Relaxed structures: Sr3Sc2O5Te

In Sr3Sc2O5Te, every Sc atom was replaced by La or Lu. Each began in the structure of Sr3Sc2O5Te, and the atoms and the lattice relaxed within its symmetry.

Sr3Sc2O5Te (P4/mmm), relaxed in LDA (GPAW):
{"group": "P4/mmm", "cell": {"a": 4.064, "c": 10.902}, "sites": [["O", "1c", 0.5, 0.5, 0], ["O", "4i", 0, 0.5, 0.1986], ["Sc", "2h", 0.5, 0.5, 0.1775], ["Sr", "1a", 0, 0, 0], ["Sr", "2g", 0, 0, 0.3321], ["Te", "1d", 0.5, 0.5, 0.5]]}

Sr3La2O5Te (P4/mmm), unstable to distortion according to a learned potential, relaxed in PBEsol (VASP):
{"group": "P4/mmm", "cell": {"a": 4.487, "c": 11.905}, "sites": [["La", "2h", 0.5, 0.5, 0.1955], ["O", "1c", 0.5, 0.5, 0], ["O", "4i", 0, 0.5, 0.2311], ["Sr", "1a", 0, 0, 0], ["Sr", "2g", 0, 0, 0.3427], ["Te", "1d", 0.5, 0.5, 0.5]]}

Sr3La2O5Te (P4/mmm), unstable to distortion according to a learned potential, relaxed in r2SCAN (VASP):
{"group": "P4/mmm", "cell": {"a": 4.54, "c": 11.952}, "sites": [["La", "2h", 0.5, 0.5, 0.1948], ["O", "1c", 0.5, 0.5, 0], ["O", "4i", 0, 0.5, 0.2265], ["Sr", "1a", 0, 0, 0], ["Sr", "2g", 0, 0, 0.3396], ["Te", "1d", 0.5, 0.5, 0.5]]}

Sr3La2O5Te (P4/mmm), unstable to distortion according to a learned potential, relaxed in LDA (GPAW):
{"group": "P4/mmm", "cell": {"a": 4.441, "c": 11.812}, "sites": [["La", "2h", 0.5, 0.5, 0.1965], ["O", "1c", 0.5, 0.5, 0], ["O", "4i", 0, 0.5, 0.2346], ["Sr", "1a", 0, 0, 0], ["Sr", "2g", 0, 0, 0.3447], ["Te", "1d", 0.5, 0.5, 0.5]]}

Sr3Lu2O5Te (P4/mmm), unstable to distortion according to a learned potential, relaxed in LDA (GPAW):
{"group": "P4/mmm", "cell": {"a": 4.228, "c": 11.007}, "sites": [["Lu", "2h", 0.5, 0.5, 0.1861], ["O", "1c", 0.5, 0.5, 0], ["O", "4i", 0, 0.5, 0.2085], ["Sr", "1a", 0, 0, 0], ["Sr", "2g", 0, 0, 0.3346], ["Te", "1d", 0.5, 0.5, 0.5]]}

Sr3Lu2O5Te (P4/mmm), held on the lattice of Sr3Sc2O5Te, relaxed in LDA (GPAW):
{"group": "P4/mmm", "cell": {"a": 4.065, "c": 10.9}, "sites": [["Lu", "2h", 0.5, 0.5, 0.1866], ["O", "1c", 0.5, 0.5, 0], ["O", "4i", 0, 0.5, 0.2157], ["Sr", "1a", 0, 0, 0], ["Sr", "2g", 0, 0, 0.3433], ["Te", "1d", 0.5, 0.5, 0.5]]}
